Relaxed structures from a DFT study of an adlayer of atomic F on Al-terminated γ-TiAl(110)

They can include metastable forms and reference structures, such as a clean host or a free molecule. Learned potentials proposed many of the starting structures, and made any amorphous part.

A slab (Al48F24Ti36), relaxed in rev-vdW-DF2 with the first 48 atoms held:
108
Lattice="12.1905 0 0 -4.0635 11.2331 0 0 0 25" pbc="T T F"
Al 0 1.404 6
Al 4.064 1.404 6
Al 8.127 1.404 6
Al 0 4.212 6
Al 4.064 4.212 6
Al 8.127 4.212 6
Al 0 7.021 6
Al 4.064 7.021 6
Al 8.127 7.021 6
Al 0 9.829 6
Al 4.064 9.829 6
Al 8.127 9.829 6
Ti 2.032 0 7.404
Ti 6.095 0 7.404
Ti 10.159 0 7.404
Ti 2.032 2.808 7.404
Ti 6.095 2.808 7.404
Ti 10.159 2.808 7.404
Ti -2.032 5.617 7.404
Ti 2.032 5.617 7.404
Ti 6.095 5.617 7.404
Ti -2.032 8.425 7.404
Ti 2.032 8.425 7.404
Ti 6.095 8.425 7.404
Al 0 1.404 8.808
Al 4.064 1.404 8.808
Al 8.127 1.404 8.808
Al 0 4.212 8.808
Al 4.064 4.212 8.808
Al 8.127 4.212 8.808
Al 0 7.021 8.808
Al 4.064 7.021 8.808
Al 8.127 7.021 8.808
Al 0 9.829 8.808
Al 4.064 9.829 8.808
Al 8.127 9.829 8.808
Ti 2.032 0 10.212
Ti 6.095 0 10.212
Ti 10.159 0 10.212
Ti 2.032 2.808 10.212
Ti 6.095 2.808 10.212
Ti 10.159 2.808 10.212
Ti -2.032 5.617 10.212
Ti 2.032 5.617 10.212
Ti 6.095 5.617 10.212
Ti -2.032 8.425 10.212
Ti 2.032 8.425 10.212
Ti 6.095 8.425 10.212
Al -0.005 1.398 11.569
Al 8.168 1.424 11.599
Al 0.002 4.249 11.634
Al 4.048 4.216 11.622
Al 4.081 7.02 11.606
Al 8.111 6.996 11.622
Al -0.004 9.831 11.624
Al 4.12 9.845 11.573
Al 8.073 9.82 11.564
Al 4.05 1.351 11.671
Al 8.121 4.187 11.68
Al 0.006 7.067 11.68
Ti 1.989 2.822 12.865
Ti 10.26 2.75 12.936
Ti 10.132 5.629 12.933
Ti 2.071 5.66 12.921
Ti -2.213 11.172 12.931
Ti 6.102 8.425 13.028
Ti -2.194 8.483 12.952
Ti 2.2 8.501 12.959
Ti 2.191 11.214 12.993
Ti 10.17 0 13.053
Ti 5.889 2.822 13.063
Ti 6.114 5.61 13.067
Al 0.029 9.916 14.226
F 2.158 1.399 14.53
F 6.883 1.368 14.493
Al 0.025 7.094 14.523
Al 4.001 1.543 14.624
Al 0.024 4.195 14.566
F 1.882 4.222 14.552
F 10.353 4.26 14.59
F -1.847 7.07 14.588
F 1.902 7.074 14.597
F 2.796 9.825 14.551
F -2.721 9.85 14.556
Al 8.687 1.333 15.105
Al 7.352 4.336 15.108
Al 7.448 7.024 15.143
Al 7.619 9.833 15.134
Al 11.418 1.391 15.18
Al 4.713 4.033 15.199
Al 4.794 6.916 15.162
Al 4.658 9.795 15.177
F 0.018 8.591 15.56
F 0.062 11.221 15.58
F 0.037 5.67 15.678
F 0.063 2.893 15.836
F 8.271 2.97 15.778
F 3.883 5.509 15.91
F 8.329 5.628 15.963
F 3.999 8.283 16.035
F 0.096 0.097 16.091
F 3.777 2.722 16.078
F 8.264 8.348 16.059
F 4.042 11.21 16.189
F 6.151 9.767 16.311
F 10.102 1.514 16.387
F 6.074 4.078 16.437
F 6.113 6.913 16.439

A slab (Al48F29Ti36), relaxed in rev-vdW-DF2 with the first 48 atoms held:
113
Lattice="12.1905 0 0 -4.0635 11.2331 0 0 0 25" pbc="T T F"
Al 0 1.404 6
Al 4.064 1.404 6
Al 8.127 1.404 6
Al 0 4.212 6
Al 4.064 4.212 6
Al 8.127 4.212 6
Al 0 7.021 6
Al 4.064 7.021 6
Al 8.127 7.021 6
Al 0 9.829 6
Al 4.064 9.829 6
Al 8.127 9.829 6
Ti 2.032 0 7.404
Ti 6.095 0 7.404
Ti 10.159 0 7.404
Ti 2.032 2.808 7.404
Ti 6.095 2.808 7.404
Ti 10.159 2.808 7.404
Ti -2.032 5.617 7.404
Ti 2.032 5.617 7.404
Ti 6.095 5.617 7.404
Ti -2.032 8.425 7.404
Ti 2.032 8.425 7.404
Ti 6.095 8.425 7.404
Al 0 1.404 8.808
Al 4.064 1.404 8.808
Al 8.127 1.404 8.808
Al 0 4.212 8.808
Al 4.064 4.212 8.808
Al 8.127 4.212 8.808
Al 0 7.021 8.808
Al 4.064 7.021 8.808
Al 8.127 7.021 8.808
Al 0 9.829 8.808
Al 4.064 9.829 8.808
Al 8.127 9.829 8.808
Ti 2.032 0 10.212
Ti 6.095 0 10.212
Ti 10.159 0 10.212
Ti 2.032 2.808 10.212
Ti 6.095 2.808 10.212
Ti 10.159 2.808 10.212
Ti -2.032 5.617 10.212
Ti 2.032 5.617 10.212
Ti 6.095 5.617 10.212
Ti -2.032 8.425 10.212
Ti 2.032 8.425 10.212
Ti 6.095 8.425 10.212
Al 0.008 1.442 11.648
Al 4.09 1.386 11.645
Al 8.145 1.408 11.555
Al 4.09 4.177 11.6
Al 8.105 4.213 11.575
Al 4.103 7.017 11.594
Al 8.074 7.047 11.563
Al 4.106 9.832 11.576
Al 8.08 9.829 11.588
Al 0.014 4.225 11.701
Al -0.002 7.041 11.709
Al -0.002 9.802 11.801
Ti 10.085 2.796 12.904
Ti 9.957 5.619 12.939
Ti -2.156 11.225 12.95
Ti 10.186 0.035 13.019
Ti 6.209 0.053 12.959
Ti 2.105 2.79 13.009
Ti 6.18 2.867 12.972
Ti 2.188 5.589 13.028
Ti 6.159 5.616 13.037
Ti 2.204 8.407 13.043
Ti 6.064 8.426 13.026
Ti -2.223 8.401 13.074
Al -0.003 7.039 14.317
F 6.863 1.474 14.438
Al -0.085 4.353 14.407
F 2.927 9.911 14.385
F 9.189 6.81 14.49
F -2.902 9.919 14.496
F 10.267 4.253 14.624
F 4.638 5.31 14.623
F 2.775 6.924 14.617
F 4.84 0.091 14.713
F 2.461 1.344 14.676
Al -0.283 9.809 14.726
F 2.486 4.173 14.775
F 4.564 2.668 14.88
Al 11.396 1.425 15.093
Al 8.635 1.497 15.146
F 1.026 8.591 15.094
Al 7.452 6.99 15.203
F -1.205 8.232 15.2
Al 4.661 9.824 15.179
Al 7.522 9.911 15.176
Al 7.077 4.247 15.41
Al 4.425 7.022 15.43
F 0.154 2.952 15.561
F 0.044 5.764 15.653
Al 3.882 1.222 15.925
Al 3.949 4.121 15.907
F 8.124 0.069 16.104
F 0.064 0.195 16.096
F 7.993 2.899 16.123
F 8.095 8.421 16.112
F -0.898 10.729 16.181
F 10.127 1.72 16.323
F 7.984 5.542 16.274
F 3.908 8.527 16.271
F 5.927 6.908 16.404
F 6.108 9.886 16.363
F 5.648 4.091 16.574
F 3.606 5.698 16.67
F 3.167 2.767 16.789
F 5.072 1.102 17.092

A slab (Al48F29Ti36), relaxed in rev-vdW-DF2 with the first 48 atoms held:
113
Lattice="12.1905 0 0 -4.0635 11.2331 0 0 0 25" pbc="T T F"
Al 0 1.404 6
Al 4.064 1.404 6
Al 8.127 1.404 6
Al 0 4.212 6
Al 4.064 4.212 6
Al 8.127 4.212 6
Al 0 7.021 6
Al 4.064 7.021 6
Al 8.127 7.021 6
Al 0 9.829 6
Al 4.064 9.829 6
Al 8.127 9.829 6
Ti 2.032 0 7.404
Ti 6.095 0 7.404
Ti 10.159 0 7.404
Ti 2.032 2.808 7.404
Ti 6.095 2.808 7.404
Ti 10.159 2.808 7.404
Ti -2.032 5.617 7.404
Ti 2.032 5.617 7.404
Ti 6.095 5.617 7.404
Ti -2.032 8.425 7.404
Ti 2.032 8.425 7.404
Ti 6.095 8.425 7.404
Al 0 1.404 8.808
Al 4.064 1.404 8.808
Al 8.127 1.404 8.808
Al 0 4.212 8.808
Al 4.064 4.212 8.808
Al 8.127 4.212 8.808
Al 0 7.021 8.808
Al 4.064 7.021 8.808
Al 8.127 7.021 8.808
Al 0 9.829 8.808
Al 4.064 9.829 8.808
Al 8.127 9.829 8.808
Ti 2.032 0 10.212
Ti 6.095 0 10.212
Ti 10.159 0 10.212
Ti 2.032 2.808 10.212
Ti 6.095 2.808 10.212
Ti 10.159 2.808 10.212
Ti -2.032 5.617 10.212
Ti 2.032 5.617 10.212
Ti 6.095 5.617 10.212
Ti -2.032 8.425 10.212
Ti 2.032 8.425 10.212
Ti 6.095 8.425 10.212
Al 4.077 1.411 11.608
Al 8.127 1.381 11.579
Al 4.089 4.2 11.606
Al 8.11 4.212 11.584
Al 4.119 7.03 11.6
Al 8.071 7.052 11.554
Al 4.076 9.849 11.637
Al 8.109 9.877 11.601
Al 0.033 1.436 11.674
Al 0.021 4.25 11.703
Al -0.005 7.021 11.664
Al -0.014 9.754 11.668
Ti 6.171 2.828 12.939
Ti 10.082 2.776 12.899
Ti 9.945 5.707 12.93
Ti 2.071 0.034 12.983
Ti 10.19 0.014 13.008
Ti 2.095 2.846 12.986
Ti 6.19 5.63 13.021
Ti 2.201 5.691 13.05
Ti -2.252 8.42 12.967
Ti 2.235 8.414 13.041
Ti 1.974 11.178 12.973
Ti 6.105 8.46 13.075
Al -0.015 7.267 14.259
F 6.73 1.333 14.394
Al -0.098 4.393 14.415
F -2.585 9.864 14.534
F 0.059 11.198 14.496
F 10.251 4.325 14.571
F 4.62 5.358 14.594
F 9.398 6.977 14.566
F 2.212 1.491 14.731
F 2.771 7.051 14.716
F 4.466 2.657 14.807
F 2 9.791 14.785
F 2.464 4.225 14.869
Al 8.583 1.435 15.021
Al 11.378 1.489 15.073
Al 7.766 9.897 15.126
Al 7.557 7.012 15.176
Al 7.126 4.229 15.29
Al 4.983 9.77 15.269
Al 4.477 7.063 15.445
F 0.002 5.861 15.522
F -0.166 8.579 15.542
F 0.061 3.038 15.637
Al 3.683 1.258 15.783
Al 3.986 4.154 15.884
F 0.176 0.258 15.954
F 7.942 2.815 16.029
F 4.064 11.188 15.964
F 8.217 8.424 16.139
Al 0.721 10.092 16.119
F 8.076 5.494 16.164
F 10.078 1.645 16.281
F 4.062 8.58 16.334
F 5.264 0.682 16.445
F 6.022 6.883 16.371
F 6.343 9.969 16.425
F 5.694 4.054 16.482
F -0.92 10.987 16.637
F 3.695 5.713 16.698
F 3.352 2.721 16.854
F 1.385 9.433 17.485

A slab (Al48F29Ti36), relaxed in rev-vdW-DF2 with the first 48 atoms held:
113
Lattice="12.1905 0 0 -4.0635 11.2331 0 0 0 25" pbc="T T F"
Al 0 1.404 6
Al 4.064 1.404 6
Al 8.127 1.404 6
Al 0 4.212 6
Al 4.064 4.212 6
Al 8.127 4.212 6
Al 0 7.021 6
Al 4.064 7.021 6
Al 8.127 7.021 6
Al 0 9.829 6
Al 4.064 9.829 6
Al 8.127 9.829 6
Ti 2.032 0 7.404
Ti 6.095 0 7.404
Ti 10.159 0 7.404
Ti 2.032 2.808 7.404
Ti 6.095 2.808 7.404
Ti 10.159 2.808 7.404
Ti -2.032 5.617 7.404
Ti 2.032 5.617 7.404
Ti 6.095 5.617 7.404
Ti -2.032 8.425 7.404
Ti 2.032 8.425 7.404
Ti 6.095 8.425 7.404
Al 0 1.404 8.808
Al 4.064 1.404 8.808
Al 8.127 1.404 8.808
Al 0 4.212 8.808
Al 4.064 4.212 8.808
Al 8.127 4.212 8.808
Al 0 7.021 8.808
Al 4.064 7.021 8.808
Al 8.127 7.021 8.808
Al 0 9.829 8.808
Al 4.064 9.829 8.808
Al 8.127 9.829 8.808
Ti 2.032 0 10.212
Ti 6.095 0 10.212
Ti 10.159 0 10.212
Ti 2.032 2.808 10.212
Ti 6.095 2.808 10.212
Ti 10.159 2.808 10.212
Ti -2.032 5.617 10.212
Ti 2.032 5.617 10.212
Ti 6.095 5.617 10.212
Ti -2.032 8.425 10.212
Ti 2.032 8.425 10.212
Ti 6.095 8.425 10.212
Al 0.012 1.439 11.644
Al 4.085 1.383 11.625
Al 8.144 1.419 11.56
Al 4.086 4.188 11.604
Al 8.099 4.204 11.587
Al 4.103 7.016 11.603
Al 8.074 7.035 11.565
Al 4.105 9.836 11.577
Al 8.082 9.826 11.581
Al 0.026 4.223 11.71
Al -0.001 7.036 11.712
Al -0.006 9.795 11.792
Ti 6.19 0.07 12.943
Ti 10.102 2.801 12.906
Ti 9.963 5.607 12.944
Ti -2.162 11.205 12.941
Ti 10.184 0.054 13.021
Ti 2.119 2.766 13.001
Ti 6.12 2.873 12.987
Ti 2.193 5.58 13.043
Ti 6.143 5.598 13.024
Ti 2.189 8.413 13.042
Ti 6.073 8.433 13
Ti -2.225 8.381 13.078
Al 0.01 7.021 14.325
F 6.841 1.496 14.422
Al -0.049 4.338 14.449
F 2.916 9.952 14.351
F 9.176 6.772 14.512
F -2.907 9.9 14.496
F 2.452 1.281 14.615
F 10.295 4.242 14.614
F 2.791 6.933 14.609
F 4.82 0.077 14.669
Al -0.287 9.787 14.708
F 2.402 4.104 14.75
F 4.53 5.324 14.819
F 4.509 2.67 14.901
Al 4.584 7.181 15.042
Al 11.376 1.422 15.116
Al 8.611 1.534 15.147
F 1.031 8.586 15.077
Al 7.446 6.968 15.206
F -1.204 8.208 15.19
Al 4.659 9.917 15.159
Al 7.517 9.91 15.169
Al 6.936 4.244 15.475
F 0.14 2.933 15.59
F 0.039 5.756 15.665
Al 3.889 1.18 15.916
Al 3.813 4.071 16.04
F 8.089 0.111 16.112
F 0.062 0.191 16.093
F 7.952 2.924 16.111
F 8.066 8.413 16.104
F 3.961 8.534 16.113
F -0.89 10.696 16.167
F 10.099 1.741 16.329
F 7.905 5.532 16.293
F 5.866 6.923 16.306
F 6.101 9.933 16.346
F 5.566 4.036 16.652
F 3.073 2.571 16.777
F 5.133 1.054 17.028
F 3.207 5.295 17.008

A slab (Al48F29Ti36), relaxed in rev-vdW-DF2 with the first 48 atoms held:
113
Lattice="12.1905 0 0 -4.0635 11.2331 0 0 0 25" pbc="T T F"
Al 0 1.404 6
Al 4.064 1.404 6
Al 8.127 1.404 6
Al 0 4.212 6
Al 4.064 4.212 6
Al 8.127 4.212 6
Al 0 7.021 6
Al 4.064 7.021 6
Al 8.127 7.021 6
Al 0 9.829 6
Al 4.064 9.829 6
Al 8.127 9.829 6
Ti 2.032 0 7.404
Ti 6.095 0 7.404
Ti 10.159 0 7.404
Ti 2.032 2.808 7.404
Ti 6.095 2.808 7.404
Ti 10.159 2.808 7.404
Ti -2.032 5.617 7.404
Ti 2.032 5.617 7.404
Ti 6.095 5.617 7.404
Ti -2.032 8.425 7.404
Ti 2.032 8.425 7.404
Ti 6.095 8.425 7.404
Al 0 1.404 8.808
Al 4.064 1.404 8.808
Al 8.127 1.404 8.808
Al 0 4.212 8.808
Al 4.064 4.212 8.808
Al 8.127 4.212 8.808
Al 0 7.021 8.808
Al 4.064 7.021 8.808
Al 8.127 7.021 8.808
Al 0 9.829 8.808
Al 4.064 9.829 8.808
Al 8.127 9.829 8.808
Ti 2.032 0 10.212
Ti 6.095 0 10.212
Ti 10.159 0 10.212
Ti 2.032 2.808 10.212
Ti 6.095 2.808 10.212
Ti 10.159 2.808 10.212
Ti -2.032 5.617 10.212
Ti 2.032 5.617 10.212
Ti 6.095 5.617 10.212
Ti -2.032 8.425 10.212
Ti 2.032 8.425 10.212
Ti 6.095 8.425 10.212
Al 4.081 1.399 11.583
Al 8.12 1.387 11.592
Al 4.104 4.208 11.584
Al 8.078 4.201 11.562
Al 4.119 7.037 11.598
Al 8.084 7.038 11.561
Al -0.023 9.732 11.646
Al 4.067 9.84 11.646
Al 8.118 9.879 11.606
Al 0.042 1.44 11.71
Al 0.03 4.24 11.679
Al -0.017 7.003 11.68
Ti 6.106 2.803 12.943
Ti 2.111 0.027 12.975
Ti 10.157 0.023 12.976
Ti 10.092 2.815 12.968
Ti 2.184 2.862 12.998
Ti 6.183 5.646 13.029
Ti 9.896 5.622 13.032
Ti -2.227 8.401 12.968
Ti 2.196 8.372 13.03
Ti 1.932 11.128 12.959
Ti 2.238 5.629 13.076
Ti 6.134 8.467 13.071
F 6.743 1.269 14.341
Al -0.063 4.268 14.306
Al -0.038 7.108 14.278
F 9.258 4.252 14.549
F -2.579 9.87 14.507
F 0.087 11.159 14.469
F 4.714 5.378 14.591
F 9.401 6.994 14.59
F 2.296 1.496 14.727
F 2.799 7.007 14.713
F 4.595 2.609 14.786
F 2.63 4.18 14.846
F 1.985 9.712 14.774
Al 8.579 1.37 15.036
Al 11.365 1.683 15.088
Al 7.764 9.913 15.093
Al 7.438 4.266 15.193
Al 7.537 7.052 15.247
Al 4.987 9.739 15.256
F -0.167 5.736 15.507
Al 4.476 7.037 15.489
F -0.196 8.504 15.481
F 0.137 0.319 15.8
Al 3.762 1.226 15.771
F 0.167 3.083 15.751
Al 4.147 4.123 15.876
F 7.883 2.722 16.013
F 4.05 11.137 15.969
Al 0.706 10.008 16.098
F 8.238 8.482 16.152
F 10.068 1.641 16.306
F 8.054 5.594 16.276
F 4.046 8.571 16.33
F 5.313 0.579 16.429
F 5.83 4.082 16.414
F 6.02 6.959 16.415
F 6.351 10.001 16.398
F -0.898 10.951 16.602
F 3.766 5.681 16.69
F 3.494 2.689 16.842
F 1.329 9.311 17.463

A slab (Al48F32Ti36), relaxed in rev-vdW-DF2 with the first 48 atoms held:
116
Lattice="12.1905 0 0 -4.0635 11.2331 0 0 0 25" pbc="T T F"
Al 0 1.404 6
Al 4.064 1.404 6
Al 8.127 1.404 6
Al 0 4.212 6
Al 4.064 4.212 6
Al 8.127 4.212 6
Al 0 7.021 6
Al 4.064 7.021 6
Al 8.127 7.021 6
Al 0 9.829 6
Al 4.064 9.829 6
Al 8.127 9.829 6
Ti 2.032 0 7.404
Ti 6.095 0 7.404
Ti 10.159 0 7.404
Ti 2.032 2.808 7.404
Ti 6.095 2.808 7.404
Ti 10.159 2.808 7.404
Ti -2.032 5.617 7.404
Ti 2.032 5.617 7.404
Ti 6.095 5.617 7.404
Ti -2.032 8.425 7.404
Ti 2.032 8.425 7.404
Ti 6.095 8.425 7.404
Al 0 1.404 8.808
Al 4.064 1.404 8.808
Al 8.127 1.404 8.808
Al 0 4.212 8.808
Al 4.064 4.212 8.808
Al 8.127 4.212 8.808
Al 0 7.021 8.808
Al 4.064 7.021 8.808
Al 8.127 7.021 8.808
Al 0 9.829 8.808
Al 4.064 9.829 8.808
Al 8.127 9.829 8.808
Ti 2.032 0 10.212
Ti 6.095 0 10.212
Ti 10.159 0 10.212
Ti 2.032 2.808 10.212
Ti 6.095 2.808 10.212
Ti 10.159 2.808 10.212
Ti -2.032 5.617 10.212
Ti 2.032 5.617 10.212
Ti 6.095 5.617 10.212
Ti -2.032 8.425 10.212
Ti 2.032 8.425 10.212
Ti 6.095 8.425 10.212
Al 4.068 1.36 11.634
Al 8.142 1.42 11.628
Al 0.02 1.468 11.636
Al 4.088 4.171 11.603
Al 8.131 4.218 11.62
Al 4.084 7.017 11.584
Al 8.066 6.998 11.558
Al 4.083 9.846 11.585
Al 8.086 9.837 11.556
Al 0.048 4.244 11.727
Al -0.015 9.801 11.737
Al 0.044 7.046 11.762
Ti 10.278 0.05 12.994
Ti 6.061 2.723 12.986
Ti 2.114 2.792 12.995
Ti 10.137 2.876 13.036
Ti 2.185 5.593 12.994
Ti 6.027 5.619 12.971
Ti -1.998 5.678 13.041
Ti 2.184 8.44 13.049
Ti 6.129 8.427 12.993
Ti -2.263 8.494 12.991
Ti -2.195 11.224 12.963
Ti 2.042 11.191 13.036
F 6.764 4.16 14.364
F 9.102 7.118 14.403
F 2.372 1.304 14.618
F 6.75 1.361 14.569
F 2.67 6.945 14.641
F -2.919 9.905 14.624
F 4.737 11.088 14.569
F 2.476 4.168 14.678
Al -0.377 6.991 14.735
F 4.656 8.386 14.683
F 2.707 9.85 14.684
F 0.499 11.147 14.708
F 4.629 5.448 14.788
F 4.514 2.634 14.894
F 0.81 8.458 14.925
Al -0.665 9.653 15.015
Al 8.572 4.17 15.142
Al -0.833 4.402 15.141
Al 11.245 1.535 15.23
Al 7.326 7.102 15.208
Al 7.451 9.906 15.245
Al 8.339 1.446 15.479
Al 4.099 6.918 15.801
Al 4.149 9.82 15.804
Al 3.78 1.192 15.926
F 0.017 2.94 15.908
F 0.273 5.724 15.914
Al 3.876 4.05 15.977
F 7.93 5.63 16.021
F -1.197 8.156 15.984
F 12.076 0.185 16.159
F 7.857 2.943 16.307
F 7.941 8.465 16.27
F -1.121 10.8 16.343
F 10.061 4.386 16.386
F 5.761 6.978 16.414
F 5.822 9.843 16.412
F 9.897 1.42 16.46
F 7.715 0.094 16.625
F 2.955 2.645 16.705
F 3.255 5.642 16.735
F 3.538 8.399 16.75
F 5.01 1.005 17.038
F 5.232 4.063 16.954

A slab (Al48F32Ti36), relaxed in rev-vdW-DF2 with the first 48 atoms held:
116
Lattice="12.1905 0 0 -4.0635 11.2331 0 0 0 25" pbc="T T F"
Al 0 1.404 6
Al 4.064 1.404 6
Al 8.127 1.404 6
Al 0 4.212 6
Al 4.064 4.212 6
Al 8.127 4.212 6
Al 0 7.021 6
Al 4.064 7.021 6
Al 8.127 7.021 6
Al 0 9.829 6
Al 4.064 9.829 6
Al 8.127 9.829 6
Ti 2.032 0 7.404
Ti 6.095 0 7.404
Ti 10.159 0 7.404
Ti 2.032 2.808 7.404
Ti 6.095 2.808 7.404
Ti 10.159 2.808 7.404
Ti -2.032 5.617 7.404
Ti 2.032 5.617 7.404
Ti 6.095 5.617 7.404
Ti -2.032 8.425 7.404
Ti 2.032 8.425 7.404
Ti 6.095 8.425 7.404
Al 0 1.404 8.808
Al 4.064 1.404 8.808
Al 8.127 1.404 8.808
Al 0 4.212 8.808
Al 4.064 4.212 8.808
Al 8.127 4.212 8.808
Al 0 7.021 8.808
Al 4.064 7.021 8.808
Al 8.127 7.021 8.808
Al 0 9.829 8.808
Al 4.064 9.829 8.808
Al 8.127 9.829 8.808
Ti 2.032 0 10.212
Ti 6.095 0 10.212
Ti 10.159 0 10.212
Ti 2.032 2.808 10.212
Ti 6.095 2.808 10.212
Ti 10.159 2.808 10.212
Ti -2.032 5.617 10.212
Ti 2.032 5.617 10.212
Ti 6.095 5.617 10.212
Ti -2.032 8.425 10.212
Ti 2.032 8.425 10.212
Ti 6.095 8.425 10.212
Al 8.145 1.412 11.583
Al 0.022 1.461 11.619
Al 4.086 4.176 11.618
Al 8.121 4.214 11.614
Al 4.092 7.016 11.598
Al 8.098 7.003 11.58
Al 4.091 9.823 11.58
Al 8.095 9.811 11.565
Al 4.074 1.375 11.655
Al 0.024 4.233 11.716
Al 0.008 7.051 11.758
Al -0.036 9.8 11.802
Ti 10.112 2.791 12.92
Ti 10.297 0.062 13.003
Ti 2.081 2.786 12.981
Ti 6.182 2.833 12.977
Ti 2.165 5.609 12.979
Ti 6.125 5.581 13.015
Ti 6.156 8.394 12.99
Ti -2.221 11.216 12.96
Ti 2.106 11.221 12.991
Ti 10.153 5.584 13.093
Ti -2.288 8.404 13.114
Ti 2.157 8.427 13.059
F 6.795 1.4 14.526
F 9.059 6.811 14.515
Al -0.121 6.913 14.477
F 4.762 11.069 14.545
F -2.984 9.952 14.568
F 4.71 0.083 14.703
F 2.343 1.331 14.683
F 9.861 4.064 14.657
F 2.384 4.19 14.686
F 2.656 6.982 14.696
F 4.679 8.392 14.707
Al -0.418 9.787 14.742
F 2.747 9.878 14.652
F 4.519 5.489 14.756
F 4.448 2.661 14.863
F 0.869 8.547 15.068
Al 11.311 1.491 15.157
Al 7.371 6.999 15.226
F -1.35 8.249 15.235
Al 7.454 9.922 15.225
Al 8.422 1.488 15.364
Al 6.92 4.246 15.444
F -0.126 3.093 15.691
Al -0.926 4.76 15.673
Al 4.066 6.979 15.83
Al 4.167 9.859 15.801
Al 3.762 1.21 15.92
Al 3.8 4.097 15.851
F 0.452 5.998 16.003
F 12.099 0.216 16.2
F 7.934 8.439 16.211
F -0.99 10.725 16.213
F 7.805 2.915 16.266
F 7.766 5.572 16.332
F 9.936 1.583 16.373
F 5.836 9.87 16.425
F 5.68 6.975 16.494
F 7.768 0.169 16.578
F 5.462 4.105 16.588
F 3.01 2.755 16.744
F 3.344 5.597 16.794
F 3.512 8.463 16.763
F 4.96 1.133 17.082
F -1.687 4.805 17.149

A slab (Al48F32Ti36), relaxed in rev-vdW-DF2 with the first 48 atoms held:
116
Lattice="12.1905 0 0 -4.0635 11.2331 0 0 0 25" pbc="T T F"
Al 0 1.404 6
Al 4.064 1.404 6
Al 8.127 1.404 6
Al 0 4.212 6
Al 4.064 4.212 6
Al 8.127 4.212 6
Al 0 7.021 6
Al 4.064 7.021 6
Al 8.127 7.021 6
Al 0 9.829 6
Al 4.064 9.829 6
Al 8.127 9.829 6
Ti 2.032 0 7.404
Ti 6.095 0 7.404
Ti 10.159 0 7.404
Ti 2.032 2.808 7.404
Ti 6.095 2.808 7.404
Ti 10.159 2.808 7.404
Ti -2.032 5.617 7.404
Ti 2.032 5.617 7.404
Ti 6.095 5.617 7.404
Ti -2.032 8.425 7.404
Ti 2.032 8.425 7.404
Ti 6.095 8.425 7.404
Al 0 1.404 8.808
Al 4.064 1.404 8.808
Al 8.127 1.404 8.808
Al 0 4.212 8.808
Al 4.064 4.212 8.808
Al 8.127 4.212 8.808
Al 0 7.021 8.808
Al 4.064 7.021 8.808
Al 8.127 7.021 8.808
Al 0 9.829 8.808
Al 4.064 9.829 8.808
Al 8.127 9.829 8.808
Ti 2.032 0 10.212
Ti 6.095 0 10.212
Ti 10.159 0 10.212
Ti 2.032 2.808 10.212
Ti 6.095 2.808 10.212
Ti 10.159 2.808 10.212
Ti -2.032 5.617 10.212
Ti 2.032 5.617 10.212
Ti 6.095 5.617 10.212
Ti -2.032 8.425 10.212
Ti 2.032 8.425 10.212
Ti 6.095 8.425 10.212
Al 8.076 4.212 11.509
Al 0.033 1.446 11.621
Al 4.065 1.371 11.637
Al 8.138 1.453 11.632
Al 4.073 4.179 11.599
Al 4.077 7.006 11.569
Al 8.073 7.011 11.604
Al 8.091 9.812 11.589
Al 4.076 9.855 11.564
Al 0.067 4.245 11.691
Al 0.079 7.064 11.724
Al 0.008 9.813 11.748
Ti 10.237 0.094 12.987
Ti 2.104 2.802 12.989
Ti 6.013 2.796 13.011
Ti 10.286 2.841 13.027
Ti 2.162 5.605 12.992
Ti 5.963 5.622 13.009
Ti -1.91 5.685 13.024
Ti 2.224 8.436 12.989
Ti 6.086 8.416 12.977
Ti -2.183 11.228 12.96
Ti 2.046 11.215 13.003
Ti -2.087 8.459 13.134
F 8.937 4.417 14.03
F 6.773 1.414 14.531
Al -0.118 7.002 14.528
F 9.065 7.038 14.522
F -2.981 9.933 14.547
F 4.616 10.972 14.487
F 2.35 1.306 14.632
F 6.69 4.206 14.595
F 4.624 0.009 14.703
F 2.425 4.162 14.699
F 2.529 6.985 14.709
F 4.541 8.358 14.664
F 2.541 9.748 14.706
F 4.533 5.488 14.794
F 4.486 2.648 14.916
Al -0.424 9.653 14.899
Al -0.734 4.355 15.19
Al 7.283 7.221 15.212
Al 7.43 9.972 15.184
Al 11.244 1.583 15.262
Al 8.395 1.358 15.384
Al 8.209 4.325 15.637
Al 3.998 6.927 15.834
F 0.484 8.374 15.799
Al 4.057 9.779 15.79
Al 3.731 1.177 15.938
F 0.241 5.708 15.928
Al 3.829 4.049 15.988
F 12.073 0.206 16.152
F -0.048 2.942 16.163
F 9.898 4.43 16.302
F 7.776 5.831 16.345
F 7.91 8.566 16.276
F -1.087 10.71 16.251
F 7.838 2.806 16.377
F 5.65 7.046 16.433
F 5.736 9.85 16.366
F 9.869 1.38 16.473
F 7.653 0.084 16.557
F 2.922 2.648 16.724
F 3.196 5.621 16.768
F 3.454 8.402 16.783
F 5.221 4.097 16.935
F 4.93 1.016 17.088
